Relaxed point defects in Al2Si2O7 (C2/c)

Each is one defect in a periodic cell, named by the atoms that it adds and removes. Nearby atoms may have rearranged, and its site needn't be the most stable one. Unless it was free, the lattice is the bulk crystal's, which may come from another functional.

One interstitial Si atom (Al16O56Si17, charge +3, atomic moments summing to 0.5 μB), loosely relaxed in r2SCAN:
89
Lattice="-0.0093 -3.828 -8.7469 -6.9096 -7.6561 -0.0009 -10.3644 3.828 -0.0013" pbc="T T T"
Al -4.771 -7.085 -8.583
Al -11.612 -7.011 -8.628
Al -1.292 -3.264 -8.461
O -12.728 -8.156 -7.985
O -9.934 -6.819 -7.944
O -13.427 -3.054 -7.946
O -5.766 -8.275 -7.793
O -2.477 -4.311 -7.762
O -6.52 -3.065 -7.778
O -16.895 -7.036 -7.734
O -12.331 -5.562 -7.602
O -5.488 -5.592 -7.606
O -8.838 -4.319 -7.598
O -8.826 -9.363 -7.529
O -8.816 -1.778 -7.379
Si -5.707 -1.775 -7.083
Si -2.453 -5.688 -6.979
Si -16.17 -5.786 -6.925
Si -9.203 -5.818 -6.892
O -7.772 -6.482 -6.564
Si -7.779 -3.142 -6.586
O -11.299 -2.312 -6.603
O -4.288 -2.263 -6.554
O -14.678 -6.291 -6.539
Si -13.185 -5.756 -6.192
Si -6.335 -5.835 -6.228
Si -9.879 -1.817 -6.07
Si -2.784 -1.823 -6.135
O -6.768 -1.748 -5.786
O -3.274 -5.578 -5.552
O -6.693 -4.316 -5.571
O -6.679 -9.41 -5.522
O -10.08 -5.545 -5.546
O -13.195 -4.399 -5.36
O -9.026 -3.087 -5.389
O -9.695 -8.121 -5.318
O -12.466 -6.985 -5.34
O -5.606 -6.846 -5.182
O -2.199 -3.044 -5.186
O -9.806 -0.567 -5.125
Al -14.246 -3.275 -4.562
Al -10.821 -7.045 -4.548
Al -10.876 0.647 -4.521
Al -6.498 -0.621 -4.292
Al -6.448 -8.248 -4.152
Al -9.799 -4.374 -4.17
Al -3.082 -4.386 -4.19
Al -6.406 -3.832 -3.767
O -4.485 -3.326 -3.555
O -15.137 -4.559 -3.495
O -10.781 -3.117 -3.471
O -4.776 -0.735 -3.513
O -8.156 -4.631 -3.449
O -11.781 -0.625 -3.401
O -7.479 0.526 -3.408
O -7.581 -7.225 -3.324
O -7.054 -2.178 -3.273
O -10.607 -5.841 -3.196
O -14.041 -2.071 -3.198
O -10.555 1.741 -3.133
Si -14.443 -5.755 -2.592
Si -4.179 -1.961 -2.606
Si -10.99 -1.822 -2.602
Si -7.61 -5.871 -2.531
O -6.051 -5.176 -2.404
O -12.981 -5.188 -2.172
O -2.613 -1.873 -2.161
O -9.465 -1.284 -2.033
Si -7.911 -1.994 -1.878
Si -11.481 -5.694 -1.788
Si -4.545 -5.739 -1.81
Si -11.405 1.865 -1.737
O -5.049 -2.076 -1.214
O -11.848 -2.011 -1.217
O -8.5 1.697 -1.212
O -8.356 -5.933 -1.1
O -3.841 -4.51 -0.968
O -7.962 -3.328 -1.041
O -15.108 -3.229 -0.976
O -7.372 -0.745 -0.975
O -10.71 -4.508 -0.926
O -4.637 0.61 -0.942
O -0.443 -0.768 -0.794
O -11.081 0.497 -0.807
Al -9.106 0.06 -0.665
Al -9.044 -4.404 -0.193
Al -12.519 -0.54 -0.198
Al -5.734 -0.533 -0.223
Al -9.066 3.176 -0.121

O in place of one Al atom (Al15O57Si16, charge +1, atomic moments summing to 1.7 μB), loosely relaxed in r2SCAN:
88
Lattice="-0.0093 -3.828 -8.7469 -6.9096 -7.6561 -0.0009 -10.3644 3.828 -0.0013" pbc="T T T"
Al -8.141 -3.227 -8.715
Al -11.717 -7.074 -8.566
Al -4.764 -7.07 -8.596
Al -8.184 -10.885 -8.511
O -5.808 -8.256 -7.894
O -12.87 -8.188 -7.879
O -10.008 -6.876 -7.869
O -13.47 -3.093 -7.873
O -6.571 -3.12 -7.862
O -16.881 -6.982 -7.764
O -8.926 -1.849 -7.653
O -8.898 -9.388 -7.585
O -12.359 -5.565 -7.57
O -5.429 -5.586 -7.585
O -2.313 -4.361 -7.65
O -9.349 -4.243 -7.61
Si -16.179 -5.722 -6.979
Si -5.917 -1.865 -7.009
Si -9.302 -5.797 -6.893
Si -12.768 -1.957 -6.932
Si -9.749 -2.844 -6.69
O -4.398 -2.269 -6.691
O -7.778 -6.172 -6.641
O -11.285 -2.538 -6.564
O -14.704 -6.244 -6.534
Si -13.201 -5.752 -6.157
Si -6.269 -5.744 -6.167
Si -2.906 -1.877 -6.228
O -6.689 -9.29 -5.626
O -6.724 -1.75 -5.569
O -10.135 -5.583 -5.508
O -3.218 -5.635 -5.529
O -2.367 -3.144 -5.352
O -9.758 -8.209 -5.343
O -12.468 -6.965 -5.306
O -5.593 -6.953 -5.314
O -13.209 -4.415 -5.302
O -6.309 -4.397 -5.325
O -9.062 -3.164 -5.271
O -9.37 -0.48 -5.102
O -10.281 0.238 -4.811
Al -14.302 -3.262 -4.567
Al -7.357 -3.251 -4.563
Al -10.822 -7.092 -4.53
Al -2.975 -4.423 -4.177
Al -6.453 -0.573 -4.195
Al -6.535 -8.286 -4.135
Al -9.927 -4.431 -4.083
O -7.538 -7.001 -3.483
O -15.165 -4.508 -3.497
O -4.034 -3.211 -3.463
O -4.782 -0.708 -3.473
O -8.255 -4.485 -3.428
O -10.973 -3.272 -3.379
O -11.765 -0.763 -3.428
O -7.474 0.598 -3.429
O -10.607 -5.908 -3.164
O -14.109 -2.052 -3.215
O -7.163 -2.047 -3.216
O -10.545 1.888 -3.08
Si -14.446 -5.685 -2.633
Si -7.535 -5.706 -2.576
Si -11.025 -1.899 -2.576
Si -4.069 -1.883 -2.564
O -12.956 -5.196 -2.2
O -6.057 -5.169 -2.192
O -9.517 -1.413 -2.178
O -2.6 -1.429 -2.096
Si -11.486 -5.716 -1.772
Si -4.574 -5.696 -1.807
Si -8.029 -1.924 -1.819
Si -1.065 -1.899 -1.766
O -8.381 -5.881 -1.161
O -11.864 -2.054 -1.157
O -4.988 -2.052 -1.202
O -8.38 1.822 -1.22
O -3.84 -4.488 -0.955
O -10.775 -4.534 -0.869
O -14.979 -3.19 -0.931
O -8.024 -3.24 -0.936
O -7.349 -0.735 -0.887
O -4.606 0.587 -0.939
O -0.432 -0.686 -0.814
O -11.42 0.606 -0.848
Al -16.013 -4.368 -0.198
Al -9.085 -4.401 -0.218
Al -12.55 -0.56 -0.219
Al -5.637 -0.58 -0.189

O in place of one Al atom (Al15O57Si16, charge +3), loosely relaxed in r2SCAN:
88
Lattice="-0.0093 -3.828 -8.7469 -6.9096 -7.6561 -0.0009 -10.3644 3.828 -0.0013" pbc="T T T"
Al -8.127 -3.229 -8.71
Al -11.713 -7.085 -8.561
Al -4.768 -7.073 -8.594
Al -8.197 -10.887 -8.529
O -5.786 -8.277 -7.873
O -12.86 -8.199 -7.866
O -10.006 -6.878 -7.876
O -13.455 -3.111 -7.889
O -6.546 -3.126 -7.873
O -16.894 -7.003 -7.775
O -2.332 -4.397 -7.732
O -8.896 -9.401 -7.591
O -12.383 -5.588 -7.575
O -5.419 -5.596 -7.589
O -9.336 -4.234 -7.608
O -8.907 -1.844 -7.649
Si -16.194 -5.754 -6.972
Si -12.761 -1.959 -6.951
Si -5.901 -1.882 -6.998
Si -9.297 -5.793 -6.904
Si -9.741 -2.836 -6.69
O -4.384 -2.284 -6.672
O -7.775 -6.18 -6.647
O -11.278 -2.525 -6.584
O -14.731 -6.287 -6.497
Si -13.22 -5.778 -6.169
Si -6.275 -5.73 -6.188
Si -2.883 -1.905 -6.22
O -6.72 -9.278 -5.626
O -6.725 -1.751 -5.572
O -10.137 -5.58 -5.521
O -3.212 -5.634 -5.55
O -9.748 -8.209 -5.355
O -12.475 -6.963 -5.292
O -5.597 -6.926 -5.301
O -13.225 -4.42 -5.331
O -6.312 -4.383 -5.344
O -9.08 -3.128 -5.252
O -2.339 -3.146 -5.342
O -9.422 -0.206 -4.655
Al -14.282 -3.24 -4.58
Al -7.361 -3.241 -4.57
Al -10.81 -7.085 -4.541
O -10.402 0.442 -4.538
Al -6.497 -8.213 -4.201
Al -2.993 -4.399 -4.215
Al -6.45 -0.586 -4.203
Al -9.929 -4.427 -4.104
O -7.552 -7.039 -3.452
O -15.149 -4.497 -3.513
O -8.25 -4.501 -3.451
O -4.772 -0.714 -3.484
O -7.501 0.601 -3.45
O -10.996 -3.277 -3.375
O -4.087 -3.245 -3.446
O -11.775 -0.761 -3.418
O -10.593 -5.904 -3.178
O -14.088 -2.044 -3.226
O -7.162 -2.041 -3.219
O -10.469 1.888 -3.103
Si -14.447 -5.676 -2.629
Si -7.545 -5.707 -2.572
Si -11.026 -1.913 -2.553
Si -4.08 -1.898 -2.571
O -12.949 -5.228 -2.221
O -6.057 -5.192 -2.21
O -2.578 -1.465 -2.176
O -9.518 -1.411 -2.191
Si -11.47 -5.726 -1.789
Si -4.571 -5.703 -1.827
Si -8.021 -1.921 -1.821
Si -1.076 -1.921 -1.778
O -8.388 -5.887 -1.168
O -11.873 -2.064 -1.154
O -4.971 -2.053 -1.199
O -8.383 1.815 -1.227
O -3.852 -4.496 -0.959
O -8.029 -3.25 -0.957
O -4.578 0.573 -0.958
O -10.779 -4.536 -0.88
O -14.973 -3.203 -0.95
O -7.338 -0.734 -0.894
O -0.422 -0.712 -0.859
O -11.422 0.563 -0.91
Al -9.086 -4.403 -0.21
Al -12.559 -0.582 -0.216
Al -5.62 -0.584 -0.192
Al -9.091 3.274 -0.192

O in place of one Al atom (Al15O57Si16, charge -1, atomic moments summing to 1.8 μB), loosely relaxed in r2SCAN:
88
Lattice="-0.0093 -3.828 -8.7469 -6.9096 -7.6561 -0.0009 -10.3644 3.828 -0.0013" pbc="T T T"
Al -4.721 -7.072 -8.586
Al -8.211 -3.277 -8.602
Al -11.682 -7.095 -8.521
Al -1.3 -3.254 -8.524
O -5.796 -8.26 -7.953
O -2.426 -4.421 -7.869
O -12.825 -8.226 -7.846
O -16.896 -6.976 -7.771
O -10.004 -6.959 -7.817
O -9.282 -4.401 -7.787
O -13.435 -3.137 -7.814
O -6.563 -3.133 -7.84
O -8.904 -9.424 -7.584
O -12.352 -5.587 -7.55
O -5.433 -5.595 -7.587
O -8.885 -1.78 -7.594
Si -5.849 -9.513 -6.972
Si -9.279 -5.766 -6.95
Si -2.43 -5.713 -6.951
Si -5.867 -1.908 -6.981
O -7.776 -6.236 -6.591
O -4.362 -2.323 -6.632
O -14.716 -6.196 -6.536
O -11.261 -2.288 -6.497
Si -6.273 -5.773 -6.167
Si -9.721 -2.07 -6.246
Si -2.837 -1.947 -6.157
Si -13.21 -5.737 -6.146
O -6.715 -9.199 -5.671
O -10.116 -5.597 -5.531
O -3.252 -5.606 -5.546
O -6.703 -1.763 -5.549
O -2.27 -3.198 -5.361
O -9.759 -8.242 -5.319
O -12.488 -6.962 -5.296
O -5.559 -6.945 -5.303
O -13.174 -4.408 -5.276
O -6.312 -4.418 -5.33
O -9.022 -3.166 -5.295
O -9.429 -0.652 -5.283
O -10.382 0.141 -4.87
Al -10.812 -7.1 -4.565
Al -14.286 -3.247 -4.564
Al -7.333 -3.272 -4.547
Al -6.528 -8.322 -4.159
Al -2.974 -4.349 -4.202
Al -6.454 -0.572 -4.175
Al -9.921 -4.436 -4.14
O -7.5 -7.023 -3.462
O -15.158 -4.521 -3.488
O -4.789 -0.701 -3.46
O -8.249 -4.515 -3.449
O -10.929 -3.252 -3.402
O -4.127 -3.245 -3.445
O -7.487 0.59 -3.413
O -11.845 -0.795 -3.337
O -10.621 -5.901 -3.19
O -14.122 -2.063 -3.214
O -7.169 -2.057 -3.203
O -10.514 1.849 -3.088
Si -14.466 -5.702 -2.6
Si -7.526 -5.718 -2.572
Si -11.029 -1.899 -2.557
Si -4.069 -1.913 -2.591
O -12.967 -5.198 -2.196
O -6.056 -5.172 -2.167
O -9.518 -1.393 -2.188
O -2.584 -1.447 -2.166
Si -11.487 -5.712 -1.789
Si -4.556 -5.685 -1.805
Si -8.037 -1.897 -1.799
Si -1.058 -1.909 -1.788
O -8.388 -5.886 -1.168
O -4.943 -2.046 -1.183
O -8.37 1.796 -1.163
O -11.819 -2.088 -1.111
O -10.767 -4.543 -0.882
O -3.797 -4.498 -0.943
O -14.965 -3.186 -0.927
O -8.063 -3.229 -0.937
O -7.312 -0.711 -0.912
O -11.432 0.617 -0.85
O -4.614 0.6 -0.948
O -0.41 -0.683 -0.847
Al -16.006 -4.366 -0.206
Al -9.089 -4.411 -0.183
Al -12.508 -0.573 -0.195
Al -5.633 -0.579 -0.194

O in place of one Al atom (Al15O57Si16, charge -3), loosely relaxed in r2SCAN:
88
Lattice="-0.0093 -3.828 -8.7469 -6.9096 -7.6561 -0.0009 -10.3644 3.828 -0.0013" pbc="T T T"
Al -4.719 -7.053 -8.561
Al -11.699 -7.097 -8.518
Al -1.301 -3.254 -8.519
Al -8.269 -3.244 -8.547
O -5.875 -8.208 -7.99
O -2.395 -4.439 -7.857
O -12.823 -8.234 -7.809
O -10.025 -6.975 -7.82
O -16.901 -6.934 -7.794
O -9.296 -4.443 -7.803
O -13.429 -3.128 -7.769
O -6.586 -3.14 -7.842
O -8.855 -9.401 -7.595
O -5.461 -5.585 -7.587
O -8.954 -1.776 -7.593
O -12.357 -5.579 -7.542
Si -5.933 -9.448 -6.967
Si -5.799 -1.96 -7.005
Si -9.304 -5.783 -6.947
O -4.273 -2.398 -6.861
Si -12.691 -1.889 -6.907
O -7.805 -6.276 -6.586
O -14.754 -5.999 -6.579
O -11.174 -2.258 -6.456
Si -6.298 -5.817 -6.171
Si -2.833 -1.965 -6.192
Si -13.243 -5.682 -6.148
Si -9.613 -1.815 -6.055
O -6.817 -9.163 -5.69
O -10.165 -5.618 -5.542
O -3.215 -5.601 -5.524
O -6.422 -1.942 -5.498
O -9.905 -8.254 -5.372
O -2.275 -3.174 -5.369
O -8.345 -0.739 -5.366
O -12.605 -6.954 -5.319
O -5.527 -6.977 -5.348
O -6.349 -4.507 -5.285
O -9.024 -3.177 -5.29
O -13.135 -4.383 -5.233
O -9.829 -0.518 -5.031
Al -10.94 -7.116 -4.574
Al -7.346 -3.297 -4.554
Al -14.284 -3.228 -4.559
Al -6.696 -0.58 -4.282
Al -6.543 -8.382 -4.164
Al -9.953 -4.396 -4.19
Al -2.954 -4.305 -4.204
O -7.483 -7.034 -3.492
O -15.168 -4.525 -3.492
O -8.294 -4.55 -3.451
O -4.892 -0.699 -3.477
O -10.93 -3.219 -3.378
O -4.15 -3.243 -3.432
O -11.887 -0.734 -3.273
O -7.411 0.616 -3.259
O -10.71 -5.875 -3.225
O -14.157 -2.051 -3.204
O -7.235 -2.079 -3.2
O -10.522 1.838 -3.064
Si -7.552 -5.74 -2.589
Si -4.122 -1.879 -2.621
Si -11.04 -1.845 -2.561
Si -14.468 -5.654 -2.544
O -6.093 -5.177 -2.153
O -2.618 -1.415 -2.203
O -12.993 -5.066 -2.143
O -9.548 -1.35 -2.129
Si -11.536 -5.683 -1.806
Si -4.586 -5.68 -1.794
Si -8.074 -1.888 -1.791
Si -1.088 -1.887 -1.797
O -8.427 -5.907 -1.191
O -4.947 -2.033 -1.176
O -11.833 -2.075 -1.098
O -8.377 1.828 -1.125
O -8.098 -3.239 -0.953
O -4.691 0.615 -0.991
O -10.784 -4.553 -0.88
O -3.822 -4.501 -0.915
O -14.989 -3.189 -0.928
O -7.353 -0.726 -0.879
O -0.424 -0.656 -0.863
O -11.486 0.658 -0.832
Al -9.11 -4.42 -0.197
Al -12.523 -0.561 -0.184
Al -5.68 -0.577 -0.209
Al -9.12 3.293 -0.164

O in place of one Al atom (Al15O57Si16, charge -5), loosely relaxed in r2SCAN:
88
Lattice="-0.0093 -3.828 -8.7469 -6.9096 -7.6561 -0.0009 -10.3644 3.828 -0.0013" pbc="T T T"
Al -8.251 -3.245 -8.551
Al -11.653 -7.097 -8.522
Al -4.597 -6.98 -8.485
Al -1.242 -3.467 -8.168
O -16.743 -6.745 -7.957
O -2.659 -4.557 -7.999
O -12.863 -8.201 -7.889
O -5.772 -8.079 -7.863
O -9.216 -4.511 -7.856
O -6.566 -3.125 -7.867
O -9.97 -7.008 -7.829
O -13.346 -3.161 -7.709
O -5.433 -5.523 -7.554
O -8.936 -1.791 -7.609
O -8.866 -9.463 -7.533
O -12.295 -5.608 -7.511
Si -5.843 -9.399 -6.961
Si -5.886 -1.891 -7.024
Si -9.284 -5.801 -6.929
Si -12.458 -1.841 -6.867
O -4.36 -2.257 -6.765
O -11.126 -0.683 -6.658
O -14.691 -6.056 -6.562
O -7.773 -6.241 -6.511
O -11.174 -2.889 -6.387
Si -9.852 -1.802 -6.164
Si -6.258 -5.757 -6.147
Si -13.182 -5.698 -6.121
Si -2.888 -1.881 -6.146
O -6.711 -9.184 -5.652
O -10.192 -5.617 -5.569
O -6.673 -1.834 -5.599
O -3.071 -5.592 -5.484
O -9.85 -8.128 -5.408
O -12.646 -7.014 -5.315
O -5.485 -6.899 -5.308
O -6.292 -4.418 -5.289
O -9.02 -3.198 -5.345
O -13.146 -4.437 -5.164
O -2.419 -3.038 -5.228
O -9.02 -0.734 -5.205
Al -7.406 -3.291 -4.59
Al -14.219 -3.183 -4.569
Al -7.404 -0.538 -4.555
Al -10.999 -7.151 -4.536
Al -9.952 -4.36 -4.265
Al -2.923 -4.306 -4.156
Al -6.506 -8.366 -4.128
O -7.45 -7.039 -3.451
O -8.272 -4.572 -3.465
O -15.147 -4.463 -3.478
O -4.696 -0.72 -3.411
O -10.706 -5.841 -3.254
O -4.131 -3.318 -3.291
O -10.857 -3.205 -3.328
O -7.337 -2.027 -3.272
O -11.792 -0.724 -3.311
O -7.5 0.671 -3.35
O -14.095 -2.03 -3.188
O -10.436 1.855 -2.999
Si -14.463 -5.625 -2.566
Si -4.038 -1.901 -2.571
Si -7.546 -5.744 -2.542
Si -10.999 -1.827 -2.53
O -12.972 -5.085 -2.185
O -6.059 -5.198 -2.123
O -2.52 -1.51 -2.148
O -9.526 -1.313 -2.061
Si -11.505 -5.669 -1.829
Si -4.535 -5.664 -1.779
Si -8.048 -1.887 -1.786
Si -11.368 1.917 -1.724
O -8.405 -5.924 -1.159
O -11.81 -2.065 -1.085
O -4.879 -2.024 -1.125
O -8.33 1.828 -1.133
O -8.076 -3.252 -0.963
O -14.888 -3.222 -0.986
O -4.675 0.654 -0.99
O -10.76 -4.551 -0.879
O -3.779 -4.519 -0.852
O -7.285 -0.723 -0.914
O -0.384 -0.7 -0.751
O -11.383 0.599 -0.803
Al -9.058 -4.499 -0.202
Al -15.963 -4.327 -0.158
Al -5.612 -0.562 -0.208
Al -12.475 -0.542 -0.095

O in place of one Al atom (Al15O57Si16, charge +2, atomic moments summing to 0.9 μB), loosely relaxed in r2SCAN:
88
Lattice="-0.0093 -3.828 -8.7469 -6.9096 -7.6561 -0.0009 -10.3644 3.828 -0.0013" pbc="T T T"
Al -8.131 -3.232 -8.72
Al -11.719 -7.086 -8.566
Al -4.765 -7.078 -8.602
Al -8.189 -10.881 -8.514
O -5.788 -8.278 -7.884
O -12.876 -8.197 -7.888
O -10.009 -6.877 -7.872
O -13.46 -3.096 -7.893
O -6.562 -3.13 -7.873
O -16.89 -7.003 -7.763
O -2.309 -4.37 -7.673
O -8.916 -1.851 -7.655
O -8.897 -9.388 -7.588
O -12.38 -5.585 -7.576
O -5.423 -5.593 -7.599
O -9.34 -4.241 -7.612
Si -16.185 -5.747 -6.974
Si -5.918 -1.872 -7.016
Si -9.297 -5.798 -6.899
Si -12.76 -1.962 -6.947
Si -9.741 -2.846 -6.692
O -4.398 -2.27 -6.69
O -7.773 -6.179 -6.642
O -11.277 -2.535 -6.58
O -14.722 -6.279 -6.501
Si -13.212 -5.77 -6.159
Si -6.267 -5.727 -6.188
Si -2.909 -1.871 -6.235
O -6.712 -9.28 -5.629
O -6.729 -1.749 -5.578
O -10.135 -5.581 -5.517
O -3.205 -5.637 -5.54
O -9.751 -8.212 -5.338
O -12.468 -6.97 -5.304
O -5.584 -6.927 -5.313
O -13.212 -4.422 -5.322
O -6.305 -4.387 -5.342
O -9.07 -3.14 -5.263
O -2.367 -3.139 -5.345
O -9.387 -0.273 -4.698
Al -14.275 -3.258 -4.578
Al -7.358 -3.249 -4.576
O -10.368 0.379 -4.575
Al -10.819 -7.087 -4.535
Al -6.487 -8.205 -4.221
Al -2.996 -4.429 -4.19
Al -6.447 -0.579 -4.207
Al -9.934 -4.428 -4.094
O -7.541 -7.045 -3.454
O -15.16 -4.506 -3.512
O -8.25 -4.51 -3.451
O -4.056 -3.215 -3.493
O -4.783 -0.705 -3.477
O -10.994 -3.265 -3.402
O -11.779 -0.737 -3.4
O -7.487 0.6 -3.443
O -10.598 -5.905 -3.17
O -14.092 -2.055 -3.218
O -7.164 -2.048 -3.226
O -10.499 1.92 -3.077
Si -14.441 -5.678 -2.634
Si -7.537 -5.711 -2.574
Si -11.03 -1.914 -2.571
Si -4.087 -1.894 -2.582
O -12.949 -5.217 -2.211
O -6.052 -5.187 -2.216
O -9.521 -1.413 -2.197
O -2.595 -1.464 -2.141
Si -11.474 -5.727 -1.776
Si -4.57 -5.704 -1.813
Si -8.026 -1.926 -1.828
Si -1.1 -1.918 -1.732
O -8.379 -5.888 -1.163
O -11.869 -2.063 -1.16
O -4.985 -2.064 -1.213
O -8.386 1.815 -1.231
O -3.842 -4.492 -0.967
O -8.03 -3.246 -0.953
O -10.775 -4.535 -0.878
O -14.978 -3.198 -0.938
O -7.345 -0.736 -0.902
O -11.41 0.572 -0.87
O -4.582 0.575 -0.944
O -0.424 -0.707 -0.844
Al -15.999 -4.377 -0.193
Al -9.089 -4.398 -0.219
Al -12.56 -0.582 -0.215
Al -5.628 -0.582 -0.202

O in place of one Al atom (Al15O57Si16, charge -2, atomic moments summing to 0.9 μB), loosely relaxed in r2SCAN:
88
Lattice="-0.0093 -3.828 -8.7469 -6.9096 -7.6561 -0.0009 -10.3644 3.828 -0.0013" pbc="T T T"
Al -4.742 -7.065 -8.578
Al -8.247 -3.248 -8.566
Al -11.685 -7.088 -8.514
Al -1.307 -3.258 -8.519
O -5.845 -8.242 -7.971
O -2.426 -4.434 -7.87
O -12.825 -8.216 -7.824
O -16.904 -6.959 -7.774
O -10.01 -6.962 -7.816
O -9.272 -4.422 -7.783
O -13.46 -3.14 -7.801
O -6.58 -3.123 -7.838
O -8.895 -9.419 -7.595
O -5.459 -5.583 -7.589
O -8.945 -1.773 -7.594
O -12.346 -5.577 -7.536
Si -5.896 -9.48 -6.957
Si -5.847 -1.918 -6.985
Si -9.284 -5.774 -6.943
Si -12.761 -1.9 -6.948
O -4.337 -2.347 -6.705
O -7.788 -6.266 -6.583
O -14.726 -6.113 -6.576
O -11.24 -2.348 -6.553
Si -6.29 -5.784 -6.164
Si -2.828 -1.963 -6.165
Si -9.732 -1.908 -6.154
Si -13.223 -5.716 -6.142
O -6.749 -9.2 -5.663
O -10.128 -5.599 -5.529
O -3.224 -5.608 -5.539
O -6.615 -1.808 -5.524
O -2.257 -3.192 -5.376
O -9.81 -8.246 -5.344
O -12.523 -6.959 -5.297
O -5.545 -6.936 -5.314
O -13.168 -4.402 -5.25
O -6.363 -4.43 -5.332
O -9.074 -3.122 -5.262
O -8.745 -0.63 -5.34
O -10.113 -0.489 -5.134
Al -10.84 -7.099 -4.569
Al -7.372 -3.265 -4.554
Al -14.29 -3.233 -4.56
Al -6.549 -8.371 -4.151
Al -9.95 -4.404 -4.159
Al -2.942 -4.321 -4.217
Al -6.483 -0.571 -4.171
O -7.5 -7.028 -3.479
O -15.167 -4.522 -3.489
O -8.278 -4.522 -3.452
O -4.803 -0.703 -3.466
O -10.957 -3.252 -3.367
O -4.12 -3.246 -3.435
O -11.845 -0.769 -3.324
O -7.411 0.614 -3.324
O -10.662 -5.885 -3.203
O -14.132 -2.054 -3.209
O -7.198 -2.051 -3.2
O -10.512 1.83 -3.064
Si -14.46 -5.663 -2.566
Si -7.543 -5.727 -2.586
Si -11.047 -1.878 -2.552
Si -4.075 -1.906 -2.592
O -6.075 -5.165 -2.181
O -12.976 -5.11 -2.16
O -9.535 -1.389 -2.171
O -2.593 -1.431 -2.165
Si -11.51 -5.685 -1.794
Si -4.575 -5.678 -1.809
Si -8.054 -1.886 -1.788
Si -1.062 -1.906 -1.788
O -8.401 -5.892 -1.178
O -4.952 -2.038 -1.183
O -11.834 -2.079 -1.1
O -8.369 1.819 -1.14
O -4.663 0.616 -0.972
O -10.771 -4.542 -0.873
O -3.818 -4.497 -0.932
O -14.993 -3.18 -0.933
O -8.071 -3.229 -0.941
O -7.337 -0.708 -0.893
O -0.423 -0.675 -0.844
O -11.463 0.627 -0.84
Al -16.025 -4.359 -0.188
Al -9.092 -4.412 -0.187
Al -12.527 -0.566 -0.181
Al -5.661 -0.569 -0.198

O in place of one Al atom (Al15O57Si16, charge -4, atomic moments summing to 0.9 μB), loosely relaxed in r2SCAN:
88
Lattice="-0.0093 -3.828 -8.7469 -6.9096 -7.6561 -0.0009 -10.3644 3.828 -0.0013" pbc="T T T"
Al -11.651 -7.076 -8.601
Al -4.696 -7.067 -8.566
Al -1.303 -3.253 -8.515
Al -8.262 -3.219 -8.492
O -5.893 -8.197 -7.988
O -2.432 -4.408 -7.862
O -6.553 -3.132 -7.855
O -12.768 -8.216 -7.838
O -9.993 -6.98 -7.832
O -16.91 -6.939 -7.77
O -9.261 -4.453 -7.793
O -13.423 -3.121 -7.785
O -8.84 -9.391 -7.586
O -12.314 -5.567 -7.596
O -5.457 -5.59 -7.593
O -8.894 -1.751 -7.517
Si -5.91 -9.451 -6.977
Si -5.788 -1.937 -7.022
Si -9.296 -5.789 -6.942
Si -12.666 -1.886 -6.943
O -4.269 -2.393 -6.837
O -14.713 -5.977 -6.67
O -7.798 -6.288 -6.556
O -11.121 -2.182 -6.574
Si -6.283 -5.825 -6.175
Si -13.208 -5.663 -6.217
Si -2.831 -1.948 -6.187
Si -9.613 -1.741 -5.891
O -6.748 -9.214 -5.66
O -10.182 -5.619 -5.554
O -3.15 -5.601 -5.514
O -6.453 -1.929 -5.531
O -9.902 -8.229 -5.381
O -12.635 -6.95 -5.355
O -5.503 -6.991 -5.365
O -8.501 -0.584 -5.369
O -6.314 -4.516 -5.285
O -13.118 -4.384 -5.272
O -8.981 -3.199 -5.303
O -2.271 -3.144 -5.341
Al -10.979 -7.123 -4.578
Al -7.324 -3.31 -4.564
Al -14.257 -3.234 -4.579
O -10.364 -1.173 -4.49
Al -6.875 -0.542 -4.403
Al -9.947 -4.39 -4.201
Al -2.994 -4.273 -4.194
Al -6.507 -8.398 -4.146
O -7.441 -7.047 -3.479
O -8.282 -4.573 -3.461
O -15.139 -4.537 -3.494
O -4.232 -3.228 -3.472
O -4.885 -0.685 -3.484
O -10.971 -3.268 -3.361
O -10.708 -5.883 -3.236
O -14.212 -2.064 -3.231
O -7.286 -2.048 -3.247
O -7.392 0.626 -3.242
O -12.122 -0.615 -3
O -10.5 1.829 -3.044
Si -10.947 -1.711 -2.835
Si -7.54 -5.746 -2.585
Si -4.14 -1.873 -2.644
Si -14.455 -5.653 -2.514
O -2.613 -1.463 -2.219
O -6.094 -5.164 -2.137
O -12.982 -5.072 -2.111
O -9.534 -1.273 -2.098
Si -11.515 -5.689 -1.809
Si -4.592 -5.696 -1.799
Si -8.078 -1.852 -1.804
Si -1.079 -1.895 -1.782
O -8.411 -5.909 -1.186
O -11.74 -2.082 -1.174
O -4.94 -2.042 -1.181
O -8.376 1.827 -1.1
O -8.093 -3.228 -0.995
O -4.666 0.603 -0.997
O -10.744 -4.581 -0.884
O -3.822 -4.524 -0.919
O -15.019 -3.202 -0.93
O -7.335 -0.718 -0.875
O -0.42 -0.645 -0.856
O -11.437 0.705 -0.758
Al -12.458 -0.619 -0.329
Al -9.082 -4.407 -0.204
Al -5.668 -0.581 -0.22
Al -9.12 3.273 -0.113
